Relaxed structures: TiN(001) on Sr-ended SrZrO3(010) (orthorhombic perovskite structure)

The metal film is strained to fit the substrate, and the learned potential PET-MAD placed it. DFT then relaxed the substrate's upper half and the film's two nearest planes, with the rest of the film rigid.

The substrate's slab alone (12 O, 4 Sr and 4 Zr atoms), relaxed in r2SCAN+rVV10:
20
Lattice="5.7761 0 0 0 5.8243 0 0 0 26.1665" pbc="T T F"
O 1.592 1.309 5.5
O 1.296 4.221 5.501
Zr 0.062 0.031 5.811
Zr 2.826 2.943 5.811
O 4.432 1.547 6.087
O 4.231 4.459 6.087
Sr 2.927 0.181 7.75
O 2.453 2.802 7.75
Sr 5.737 3.093 7.75
O 0.435 5.714 7.75
O 4.609 1.727 9.578
O 4.06 4.639 9.578
Zr 2.871 2.882 9.861
Zr 0.02 5.793 9.86
O 1.74 1.152 10.101
O 1.153 4.065 10.102
Sr 5.655 2.667 11.698
Sr 3.012 5.579 11.699
O 5.416 0.157 11.855
O 3.254 3.07 11.854

The strained film alone (16 N and 16 Ti atoms), relaxed in r2SCAN+rVV10:
32
Lattice="5.7761 0 0 0 5.8243 0 0 0 26.1665" pbc="T T F"
N 1.327 1.023 13.886
N 4.215 1.023 13.886
N 1.327 3.935 13.886
N 4.215 3.935 13.886
Ti 2.771 2.479 14.059
Ti 5.659 2.479 14.059
Ti 2.771 5.391 14.059
Ti 5.659 5.391 14.059
Ti 1.327 1.024 16.076
Ti 4.215 1.024 16.076
N 2.771 2.48 16.09
N 5.659 2.48 16.09
Ti 1.327 3.936 16.076
Ti 4.215 3.936 16.076
N 2.771 5.392 16.09
N 5.659 5.392 16.09
N 1.327 1.023 18.244
N 4.215 1.023 18.244
Ti 2.771 2.479 18.244
Ti 5.659 2.479 18.244
N 1.327 3.935 18.244
N 4.215 3.935 18.244
Ti 2.771 5.391 18.244
Ti 5.659 5.391 18.244
Ti 1.327 1.023 20.357
Ti 4.215 1.023 20.357
N 2.771 2.479 20.357
N 5.659 2.479 20.357
Ti 1.327 3.935 20.357
Ti 4.215 3.935 20.357
N 2.771 5.391 20.357
N 5.659 5.391 20.357
